Relaxed structures from a DFT study of Hf(CH3)Cp adsorbed on Si-terminated HfSi(210) (axes b < c < a)

They can include metastable forms and reference structures, such as a clean host or a free molecule. Learned potentials proposed many of the starting structures, and made any amorphous part.

A slab (C6H8Hf25Si24), relaxed in rev-vdW-DF2 with the first 20 atoms held:
63
Lattice="11.48 0 0 -4.7718 9.3161 0 0 0 22.5" pbc="T T F"
Si 0.788 1.233 6
Si 4.815 4.577 6
Si -1.598 5.891 6
Si 2.429 9.235 6
Hf 9.566 1.217 6.156
Hf 3.223 2.393 6.156
Hf 7.18 5.875 6.156
Hf 0.837 7.051 6.156
Hf 6.514 2.595 6.669
Hf 0.172 3.771 6.669
Hf 4.129 7.253 6.669
Hf -2.214 8.428 6.669
Si 4.923 0.411 6.825
Si 8.95 3.754 6.825
Si 2.537 5.069 6.825
Si 6.564 8.412 6.825
Si 2.329 3.303 8.543
Si 7.395 4.618 8.543
Si -0.057 7.961 8.543
Si 5.009 9.276 8.543
Hf 4.688 4.64 8.726
Hf 2.306 9.244 8.741
Hf 0.735 1.111 8.757
Hf -1.655 5.766 8.759
Hf 4.026 1.319 9.234
Hf 1.648 6 9.24
Si 6.474 2.494 9.342
Hf 9.189 2.484 9.255
Si 0.073 3.766 9.344
Hf 6.784 7.145 9.252
Si -2.319 8.415 9.349
Si 4.066 7.19 9.403
Si 4.912 3.304 11.028
Hf 2.234 3.35 11.197
Hf 7.31 4.522 11.219
Hf -0.159 7.999 11.189
Hf 4.977 9.209 11.201
Si -0.143 2.088 11.336
Si -2.555 6.731 11.349
Si 2.562 7.991 11.371
Hf 1.566 0.074 11.618
Hf -0.8 4.749 11.62
Hf 6.725 1.273 11.741
Hf 4.374 5.829 11.701
Si 1.571 5.873 12.033
Si 6.64 7.239 12.049
Si 3.952 1.217 12.115
Si 9.053 2.576 12.054
Hf 5.238 3.245 13.572
H 7.023 0.512 13.834
H 4.044 6.323 14.009
C 6.575 1.466 14.229
C 4.34 5.374 14.495
H 2.391 4.274 14.633
H 5.784 1.078 14.905
H 7.38 1.89 14.851
C 3.431 4.36 14.936
H 6.48 5.765 15.031
C 5.593 5.147 15.148
C 4.129 3.495 15.81
C 5.465 3.985 15.947
H 3.718 2.611 16.292
H 6.248 3.539 16.555

A slab (C6H8Hf25Si24), relaxed in rev-vdW-DF2 with the first 20 atoms held:
63
Lattice="11.48 0 0 -4.7718 9.3161 0 0 0 22.5" pbc="T T F"
Si 0.788 1.233 6
Si 4.815 4.577 6
Si -1.598 5.891 6
Si 2.429 9.235 6
Hf 9.566 1.217 6.156
Hf 3.223 2.393 6.156
Hf 7.18 5.875 6.156
Hf 0.837 7.051 6.156
Hf 6.514 2.595 6.669
Hf 0.172 3.771 6.669
Hf 4.129 7.253 6.669
Hf -2.214 8.428 6.669
Si 4.923 0.411 6.825
Si 8.95 3.754 6.825
Si 2.537 5.069 6.825
Si 6.564 8.412 6.825
Si 2.329 3.303 8.543
Si 7.395 4.618 8.543
Si -0.057 7.961 8.543
Si 5.009 9.276 8.543
Hf 4.689 4.645 8.713
Hf 0.735 1.11 8.755
Hf -1.652 5.763 8.756
Hf 2.305 9.247 8.762
Hf 4.026 1.323 9.237
Hf 9.191 2.483 9.247
Hf 1.646 6 9.237
Si 6.471 2.496 9.334
Si 0.075 3.763 9.34
Hf 6.784 7.143 9.253
Si -2.318 8.415 9.349
Si 4.066 7.187 9.417
Si 4.905 3.325 11.016
Hf 2.23 3.351 11.19
Hf 7.329 4.502 11.225
Hf -0.153 8.004 11.192
Hf 4.986 9.192 11.205
Si -0.137 2.077 11.335
Si -2.55 6.724 11.344
Si 2.568 7.987 11.399
Hf 1.574 0.067 11.623
Hf -0.805 4.738 11.615
Hf 6.713 1.282 11.683
Hf 4.37 5.813 11.777
Si 9.068 2.544 12.026
Si 1.556 5.865 12.03
Si 3.964 1.229 12.114
Si 6.654 7.22 12.056
Hf 5.202 3.282 13.591
H 3.861 6.316 13.873
H 7.249 0.747 14.022
C 4.288 5.337 14.229
C 6.659 1.528 14.539
H 8.157 3.186 14.764
H 3.441 4.931 14.82
H 5.068 5.661 14.939
H 4.741 0.469 15.019
C 7.188 2.77 15.024
C 5.387 1.332 15.16
C 6.232 3.341 15.893
C 5.113 2.46 15.97
H 6.33 4.294 16.407
H 4.211 2.622 16.556
